Relaxed structures from a DFT study of Cu on Ge's site at the 30° Shockley partial in Ge (Fd-3m)

They can include metastable forms and reference structures, such as a clean host or a free molecule. Learned potentials proposed many of the starting structures, and made any amorphous part.

The defect in the dipole's cell (CuGe575, charge -3), relaxed in r2SCAN:
576
Lattice="21.4749 -19.7064 0.976 20.3655 19.7064 -0.8394 0 0 16.0607" pbc="T T T"
Ge 12.514 9.421 -0.333
Ge 28.77 10.242 -0.286
Ge 17.228 6.143 -0.158
Ge 26.514 6.946 -0.193
Ge 26.471 9.394 -0.2
Ge 14.854 10.236 -0.211
Ge 14.878 12.707 -0.188
Ge 17.283 3.684 -0.088
Ge 24.274 3.675 -0.069
Ge 24.204 6.131 -0.135
Ge 19.552 6.955 -0.13
Ge 19.529 9.414 -0.145
Ge 21.85 10.23 -0.143
Ge 21.854 12.689 -0.114
Ge 17.219 13.518 -0.122
Ge 24.17 13.512 -0.143
Ge 24.206 15.969 -0.076
Ge 21.966 2.869 -0.048
Ge 17.278 15.981 -0.044
Ge 19.619 16.809 -0.022
Ge 19.761 -0.411 0.091
Ge 15.203 0.403 0.077
Ge 22.059 0.412 0.069
Ge 12.938 -0.432 0.158
Ge 12.971 -2.904 0.289
Ge 26.903 -2.819 0.284
Ge 29.329 -6.94 0.429
Ge 10.746 -6.308 0.458
Ge 31.666 -6.083 0.532
Ge 10.742 -3.901 0.458
Ge 31.659 -3.589 0.471
Ge 8.41 -7.034 0.581
Ge 6.143 -2.899 0.701
Ge 34.033 -2.829 0.883
Ge 6.202 -0.413 0.877
Ge 3.946 0.429 0.973
Ge 41.289 -0.424 1.108
Ge 39.004 0.417 1.168
Ge 4.228 2.888 1.195
Ge 34.244 -0.377 1.346
Ge 6.596 3.688 1.276
Ge 6.645 6.156 1.366
Ge 34.523 3.754 1.48
Ge 34.562 6.194 1.519
Ge 32.203 2.989 1.645
Ge 8.995 6.944 1.58
Ge 29.93 6.967 1.637
Ge 11.347 10.272 1.645
Ge 27.738 3.626 1.738
Ge 29.936 9.411 1.683
Ge 9.6 -0.656 1.795
Ge 11.435 2.808 1.759
Ge 13.756 3.667 1.839
Ge 13.713 6.134 1.752
Ge 27.644 6.085 1.812
Ge 16.042 6.957 1.833
Ge 16.03 9.422 1.811
Ge 25.318 10.223 1.816
Ge 25.313 12.672 1.844
Ge 18.465 2.864 1.944
Ge 20.779 3.677 1.946
Ge 20.72 6.135 1.888
Ge 23.035 6.948 1.872
Ge 23.006 9.403 1.861
Ge 18.36 10.236 1.858
Ge 18.375 12.699 1.889
Ge 20.702 13.517 1.903
Ge 30.083 -0.428 2.005
Ge 25.572 0.438 2.009
Ge 25.435 2.9 1.968
Ge 20.752 15.977 1.978
Ge 23.075 16.808 1.956
Ge 16.293 -0.422 2.138
Ge 23.278 -0.406 2.062
Ge 11.75 0.38 2.139
Ge 18.593 0.408 2.095
Ge 18.759 -16.816 2.184
Ge 21.081 -15.987 2.165
Ge 21.133 -13.528 2.242
Ge 21.078 -3.686 2.21
Ge 16.423 -2.878 2.226
Ge 23.39 -2.863 2.211
Ge 16.506 -12.696 2.296
Ge 23.459 -12.708 2.261
Ge 16.518 -10.244 2.325
Ge 23.479 -10.247 2.293
Ge 18.83 -9.422 2.287
Ge 25.807 -9.43 2.344
Ge 18.814 -6.966 2.277
Ge 25.801 -6.966 2.323
Ge 14.169 -6.172 2.345
Ge 21.128 -6.144 2.266
Ge 14.131 -3.717 2.293
Ge 28.099 -3.675 2.322
Ge 11.883 -9.476 2.447
Ge 28.128 -6.139 2.411
Ge 9.583 -3.013 2.433
Ge 30.423 -2.828 2.43
Ge 32.22 0.647 2.361
Ge 30.491 -10.276 2.512
Ge 11.879 -7.035 2.477
Ge 32.841 -6.948 2.576
Ge 7.256 -6.224 2.608
Ge 7.279 -3.785 2.653
Ge 35.191 -6.161 2.786
Ge 7.576 0.374 2.8
Ge 35.237 -3.693 2.869
Ge 37.606 -2.893 2.95
Ge 2.829 -0.425 2.974
Ge 0.544 0.416 3.036
Ge 37.886 -0.433 3.171
Ge 35.628 0.401 3.264
Ge 7.796 2.824 3.263
Ge 35.682 2.888 3.428
Ge 10.174 6.08 3.624
Ge 33.409 6.996 3.551
Ge 10.166 3.584 3.689
Ge 31.065 3.857 3.65
Ge 31.072 6.267 3.663
Ge 12.51 6.938 3.73
Ge 12.515 9.422 3.683
Ge 28.785 10.221 3.721
Ge 28.809 2.906 3.825
Ge 26.506 6.967 3.807
Ge 26.471 9.414 3.819
Ge 14.852 10.242 3.806
Ge 14.873 12.714 3.833
Ge 14.952 2.852 3.891
Ge 17.274 3.677 3.93
Ge 24.234 3.681 3.947
Ge 17.219 6.138 3.859
Ge 24.2 6.138 3.885
Ge 19.543 6.953 3.885
Ge 19.526 9.414 3.868
Ge 21.847 10.233 3.869
Ge 21.86 12.692 3.898
Ge 17.214 13.52 3.901
Ge 24.179 13.514 3.868
Ge 24.225 15.973 3.932
Ge 28.916 0.435 3.985
Ge 21.939 2.866 3.979
Ge 17.268 15.982 3.982
Ge 19.606 16.809 4.002
Ge 19.803 -0.412 4.092
Ge 26.65 -0.401 4.074
Ge 15.077 0.399 4.126
Ge 22.102 0.41 4.066
Ge 22.216 -16.818 4.164
Ge 17.622 -15.984 4.215
Ge 24.556 -15.988 4.19
Ge 17.598 -3.697 4.234
Ge 24.569 -3.688 4.245
Ge 19.9 -2.869 4.206
Ge 12.769 -0.46 4.238
Ge 17.66 -13.526 4.282
Ge 24.616 -13.527 4.271
Ge 19.977 -12.704 4.258
Ge 26.956 -12.715 4.34
Ge 19.99 -10.244 4.291
Ge 15.358 -9.43 4.344
Ge 22.31 -9.425 4.296
Ge 15.344 -6.979 4.339
Ge 22.295 -6.965 4.284
Ge 17.649 -6.152 4.286
Ge 24.617 -6.147 4.314
Ge 12.972 -2.907 4.311
Ge 26.884 -2.851 4.286
Ge 13.059 -10.278 4.422
Ge 26.985 -10.245 4.365
Ge 29.336 -6.948 4.443
Ge 29.325 -9.431 4.493
Ge 10.697 -6.181 4.481
Ge 10.684 -3.717 4.491
Ge 31.695 -3.618 4.487
Ge 8.406 -7.036 4.596
Ge 31.679 -6.104 4.554
Ge 6.185 -2.928 4.705
Ge 6.4 -0.461 4.822
Ge 34.078 -2.858 4.882
Ge 4.099 0.408 4.938
Ge 32.305 0.639 4.924
Ge 41.225 -0.425 5.169
Ge 38.94 0.416 5.24
Ge 4.257 2.876 5.199
Ge 34.443 -0.421 5.25
Ge 6.615 3.678 5.271
Ge 6.656 6.149 5.37
Ge 34.571 3.771 5.462
Ge 34.58 6.208 5.535
Ge 32.27 2.996 5.57
Ge 9.002 6.938 5.592
Ge 29.946 7 5.719
Ge 29.936 9.438 5.728
Ge 11.349 10.265 5.665
Ge 11.401 2.79 5.783
Ge 13.701 6.12 5.77
Ge 27.649 6.149 5.817
Ge 16.032 6.95 5.849
Ge 16.028 9.416 5.824
Ge 25.31 10.229 5.833
Ge 30.257 -0.36 5.922
Ge 13.734 3.649 5.858
Ge 27.712 3.693 5.866
Ge 20.714 6.138 5.902
Ge 23.028 6.954 5.885
Ge 22.999 9.408 5.876
Ge 18.359 10.232 5.872
Ge 18.381 12.694 5.9
Ge 25.304 12.676 5.867
Ge 20.707 13.517 5.915
Ge 18.457 2.864 5.963
Ge 25.413 2.875 5.959
Ge 20.764 3.68 5.97
Ge 20.763 15.977 5.985
Ge 23.088 16.812 5.961
Ge 16.329 -0.423 6.104
Ge 23.233 -0.411 6.113
Ge 18.619 0.409 6.078
Ge 25.524 0.417 6.083
Ge 18.747 -16.815 6.206
Ge 21.073 -15.985 6.187
Ge 21.071 -3.688 6.228
Ge 16.427 -2.879 6.234
Ge 23.382 -2.867 6.232
Ge 21.128 -13.525 6.259
Ge 16.521 -12.688 6.307
Ge 23.455 -12.701 6.278
Ge 16.522 -10.238 6.341
Ge 23.48 -10.239 6.308
Ge 18.833 -9.42 6.305
Ge 18.812 -6.965 6.298
Ge 25.809 -6.955 6.337
Ge 21.125 -6.145 6.286
Ge 14.136 -3.719 6.314
Ge 28.108 -3.653 6.331
Ge 11.576 0.356 6.263
Ge 11.89 -9.474 6.436
Ge 25.812 -9.422 6.36
Ge 11.884 -7.036 6.439
Ge 14.176 -6.173 6.353
Ge 28.142 -6.125 6.418
Ge 30.443 -2.794 6.403
Ge 30.495 -10.283 6.528
Ge 32.841 -6.958 6.602
Ge 7.247 -6.229 6.628
Ge 9.548 -3.002 6.582
Ge 7.254 -3.792 6.701
Ge 35.184 -6.159 6.813
Ge 35.227 -3.688 6.908
Ge 2.899 -0.421 6.932
Ge 7.391 0.411 6.926
Ge 37.587 -2.885 6.976
Ge 0.613 0.418 7.003
Ge 37.743 -0.414 7.235
Ge 9.53 -0.65 7.259
Ge 35.441 0.447 7.349
Ge 7.765 2.845 7.298
Ge 35.647 2.916 7.458
Ge 10.167 6.08 7.645
Ge 33.423 7.003 7.571
Ge 10.153 3.587 7.713
Ge 31.151 3.692 7.675
Ge 31.127 6.156 7.687
Ge 12.506 6.932 7.748
Ge 12.518 9.413 7.697
Ge 28.77 10.245 7.743
Ge 26.497 6.958 7.834
Ge 26.467 9.409 7.828
Ge 14.855 10.234 7.82
Ge 14.882 12.704 7.843
Ge 14.959 2.851 7.902
Ge 28.858 2.899 7.875
Ge 17.27 3.685 7.946
Ge 17.223 6.143 7.872
Ge 24.189 6.139 7.897
Ge 19.544 6.959 7.901
Ge 19.525 9.418 7.885
Ge 21.844 10.237 7.888
Ge 21.852 12.695 7.917
Ge 17.222 13.517 7.909
Ge 24.165 13.523 7.886
Ge 29.08 0.451 7.956
Ge 21.945 2.865 7.987
Ge 24.251 3.683 7.963
Ge 17.283 15.979 7.987
Ge 24.204 15.977 7.954
Ge 19.623 16.809 8.009
Ge 19.754 -0.413 8.123
Ge 26.769 -0.398 8.068
Ge 15.202 0.403 8.108
Ge 22.053 0.408 8.102
Ge 22.235 -16.815 8.169
Ge 17.609 -15.986 8.236
Ge 24.572 -15.989 8.191
Ge 19.893 -2.869 8.225
Ge 12.937 -0.434 8.189
Ge 17.655 -13.526 8.303
Ge 24.624 -13.527 8.277
Ge 19.974 -12.704 8.277
Ge 26.965 -12.721 8.348
Ge 19.993 -10.244 8.308
Ge 22.313 -9.422 8.314
Ge 22.302 -6.962 8.3
Ge 17.639 -6.15 8.304
Ge 24.625 -6.142 8.329
Ge 17.59 -3.693 8.251
Ge 24.574 -3.68 8.261
Ge 12.97 -2.905 8.319
Ge 26.898 -2.853 8.303
Ge 13.045 -10.255 8.442
Ge 26.988 -10.247 8.378
Ge 15.355 -9.433 8.361
Ge 15.333 -6.982 8.358
Ge 29.326 -9.428 8.505
Ge 29.331 -6.943 8.459
Ge 10.745 -6.308 8.487
Ge 10.741 -3.901 8.488
Ge 31.666 -3.588 8.502
Ge 8.408 -7.031 8.61
Ge 31.667 -6.086 8.564
Ge 6.143 -2.897 8.731
Ge 34.041 -2.832 8.912
Ge 6.202 -0.412 8.908
Ge 3.946 0.429 9.004
Ge 41.296 -0.425 9.138
Ge 39.013 0.417 9.197
Ge 4.23 2.888 9.226
Ge 6.599 3.687 9.306
Ge 34.26 -0.381 9.369
Ge 6.646 6.154 9.396
Ge 34.556 3.761 9.513
Ge 34.576 6.202 9.562
Ge 8.996 6.941 9.611
Ge 32.25 2.999 9.736
Ge 29.955 7 9.7
Ge 29.938 9.439 9.721
Ge 11.35 10.266 9.673
Ge 9.6 -0.655 9.825
Ge 11.436 2.805 9.788
Ge 13.713 6.131 9.783
Ge 27.659 6.153 9.833
Ge 16.03 9.422 9.842
Ge 25.311 10.237 9.842
Ge 13.754 3.666 9.872
Ge 27.728 3.698 9.902
Ge 20.713 6.137 9.915
Ge 16.04 6.957 9.865
Ge 23.026 6.955 9.905
Ge 23.002 9.41 9.889
Ge 18.359 10.237 9.89
Ge 18.375 12.699 9.92
Ge 25.31 12.684 9.869
Ge 20.702 13.519 9.935
Ge 18.458 2.863 9.972
Ge 25.426 2.881 9.975
Ge 20.768 3.68 9.982
Ge 20.753 15.978 10.01
Ge 23.075 16.811 9.988
Ge 23.268 -0.405 10.101
Ge 30.08 -0.376 10.068
Ge 18.593 0.409 10.13
Ge 25.569 0.422 10.067
Ge 18.771 -16.816 10.209
Ge 21.09 -15.985 10.191
Ge 21.077 -3.684 10.242
Ge 23.389 -2.862 10.249
Ge 16.293 -0.421 10.17
Ge 11.751 0.379 10.17
Ge 21.136 -13.525 10.272
Ge 16.518 -12.691 10.329
Ge 23.463 -12.706 10.289
Ge 23.482 -10.243 10.324
Ge 18.833 -9.419 10.319
Ge 18.816 -6.963 10.308
Ge 21.128 -6.141 10.299
Ge 14.131 -3.715 10.323
Ge 16.423 -2.877 10.258
Ge 16.522 -10.24 10.358
Ge 25.811 -9.427 10.373
Ge 25.803 -6.961 10.356
Ge 14.171 -6.169 10.377
Ge 28.131 -6.135 10.439
Ge 28.089 -3.667 10.36
Ge 30.409 -2.806 10.438
Ge 32.242 0.643 10.382
Ge 30.493 -10.278 10.543
Ge 11.891 -9.468 10.483
Ge 11.88 -7.029 10.507
Ge 9.583 -3.013 10.463
Ge 32.844 -6.955 10.604
Ge 7.256 -6.221 10.639
Ge 7.279 -3.782 10.684
Ge 35.192 -6.163 10.815
Ge 7.576 0.374 10.831
Ge 35.239 -3.695 10.902
Ge 37.609 -2.896 10.979
Ge 2.829 -0.423 11.007
Ge 0.544 0.418 11.068
Ge 37.894 -0.436 11.198
Ge 35.638 0.399 11.291
Ge 7.798 2.824 11.295
Ge 35.709 2.884 11.459
Ge 33.419 7.002 11.592
Ge 10.17 3.581 11.719
Ge 31.097 3.867 11.721
Ge 10.175 6.078 11.655
Ge 31.083 6.276 11.724
Ge 12.515 9.42 11.713
Ge 12.511 6.935 11.761
Ge 26.502 6.986 11.844
Ge 26.47 9.428 11.834
Ge 14.852 10.241 11.837
Ge 28.788 10.23 11.763
Ge 14.954 2.852 11.922
Ge 28.841 2.936 11.94
Ge 17.221 6.138 11.889
Ge 24.202 6.139 11.904
Ge 19.544 6.954 11.917
Ge 19.527 9.414 11.899
Ge 21.848 10.234 11.902
Ge 14.872 12.714 11.864
Ge 21.86 12.693 11.929
Ge 17.213 13.519 11.932
Ge 24.179 13.515 11.9
Ge 21.959 2.87 11.994
Ge 17.276 3.677 11.962
Ge 24.264 3.684 11.989
Ge 17.266 15.981 12.015
Ge 24.225 15.974 11.964
Ge 19.605 16.809 12.033
Ge 19.81 -0.408 12.125
Ge 26.662 -0.387 12.136
Ge 22.11 0.416 12.11
Ge 28.927 0.458 12.064
Ge 22.216 -16.816 12.196
Ge 17.64 -15.981 12.239
Ge 24.557 -15.988 12.22
Ge 19.903 -2.865 12.239
Ge 15.078 0.399 12.158
Ge 17.667 -13.523 12.316
Ge 24.617 -13.525 12.302
Ge 19.982 -12.7 12.289
Ge 19.994 -10.241 12.322
Ge 22.313 -9.42 12.328
Ge 22.298 -6.961 12.316
Ge 17.651 -6.149 12.318
Ge 24.619 -6.141 12.347
Ge 17.601 -3.695 12.264
Ge 24.573 -3.681 12.283
Ge 12.974 -2.906 12.342
Ge 26.886 -2.839 12.33
Ge 12.77 -0.459 12.268
Ge 26.957 -12.713 12.369
Ge 26.986 -10.242 12.396
Ge 15.362 -9.426 12.376
Ge 15.346 -6.976 12.371
Ge 13.064 -10.273 12.458
Ge 29.325 -9.427 12.521
Ge 29.336 -6.941 12.476
Ge 10.7 -6.177 12.513
Ge 10.685 -3.714 12.522
Ge 31.683 -3.601 12.512
Ge 8.407 -7.029 12.628
Ge 31.678 -6.094 12.57
Ge 6.185 -2.927 12.737
Ge 34.074 -2.852 12.906
Ge 6.399 -0.46 12.853
Ge 32.304 0.641 12.945
Ge 4.098 0.409 12.971
Ge 41.223 -0.425 13.201
Ge 4.254 2.878 13.232
Ge 34.442 -0.416 13.272
Ge 38.937 0.416 13.272
Ge 6.614 3.679 13.302
Ge 6.656 6.15 13.401
Ge 34.592 3.769 13.478
Ge 32.307 2.991 13.632
Ge 34.585 6.205 13.573
Ge 9.002 6.94 13.621
Ge 11.347 10.271 13.691
Ge 11.404 2.79 13.816
Ge 13.702 6.121 13.802
Ge 27.641 6.138 13.826
Ge 29.939 6.998 13.775
Ge 29.942 9.434 13.763
Ge 13.738 3.649 13.889
Ge 20.723 6.137 13.929
Ge 16.035 6.949 13.88
Ge 23.038 6.949 13.918
Ge 16.028 9.415 13.855
Ge 23.005 9.404 13.903
Ge 18.361 10.23 13.904
Ge 25.316 10.221 13.866
Ge 18.38 12.692 13.932
Ge 25.307 12.669 13.895
Ge 20.708 13.515 13.946
Ge 30.275 -0.34 14.007
Ge 18.473 2.865 13.988
Ge 25.487 2.912 13.988
Ge 20.784 3.68 13.994
Ge 27.81 3.715 14.029
Ge 20.762 15.975 14.017
Ge 23.088 16.808 13.994
Ge 16.332 -0.421 14.134
Ge 18.623 0.41 14.109
Ge 25.555 0.453 14.149
Ge 18.746 -16.815 14.239
Ge 21.071 -15.984 14.218
Ge 23.263 -0.396 14.152
Ge 21.128 -13.524 14.291
Ge 16.522 -12.686 14.338
Ge 23.455 -12.699 14.308
Ge 23.48 -10.237 14.34
Ge 18.835 -9.417 14.336
Ge 18.816 -6.962 14.328
Ge 21.127 -6.14 14.318
Ge 14.139 -3.717 14.345
Ge 21.079 -3.682 14.259
Ge 16.431 -2.878 14.264
Ge 23.389 -2.855 14.27
Ge 11.577 0.356 14.293
Ge 16.526 -10.237 14.372
Ge 25.812 -9.418 14.391
Ge 25.81 -6.951 14.371
Ge 14.179 -6.171 14.384
Ge 28.11 -3.641 14.377
Ge 30.442 -2.781 14.428
Ge 11.892 -9.471 14.471
Ge 11.887 -7.034 14.471
Ge 28.141 -6.115 14.451
Ge 30.493 -10.279 14.558
Ge 32.835 -6.949 14.627
Ge 9.549 -3.002 14.613
Ge 7.248 -6.228 14.661
Ge 7.255 -3.792 14.732
Ge 35.181 -6.156 14.841
Ge 35.218 -3.684 14.937
Ge 37.581 -2.884 15.006
Ge 2.897 -0.423 14.964
Ge 0.611 0.418 15.036
Ge 7.391 0.411 14.956
Ge 9.53 -0.65 15.289
Ge 37.731 -0.413 15.266
Ge 7.764 2.846 15.331
Ge 35.428 0.45 15.381
Ge 35.64 2.918 15.492
Ge 31 3.576 15.642
Ge 33.394 6.991 15.595
Ge 10.154 3.589 15.742
Ge 10.166 6.083 15.676
Ge 31.12 6.064 15.708
Ge 12.506 6.937 15.777
Ge 14.968 2.852 15.932
Cu 28.822 2.889 15.918
Ge 29.168 0.615 16.039
Ge 26.863 -0.349 16.106
Ge 22.229 -16.815 16.202
Ge 24.567 -15.988 16.223
Ge 17.601 -15.988 16.27
Ge 17.652 -13.529 16.334
Ge 24.622 -13.525 16.309
Ge 19.97 -12.707 16.308
Ge 19.99 -10.247 16.338
Ge 22.309 -9.425 16.345
Ge 22.302 -6.965 16.329
Ge 17.641 -6.148 16.334
Ge 17.594 -3.692 16.282
Ge 24.587 -3.676 16.289
Ge 19.897 -2.867 16.254
Ge 26.963 -12.719 16.379
Ge 26.986 -10.246 16.409
Ge 15.353 -9.434 16.39
Ge 15.335 -6.982 16.389
Ge 24.623 -6.14 16.361
Ge 13.045 -10.265 16.472
Ge 29.324 -9.425 16.534
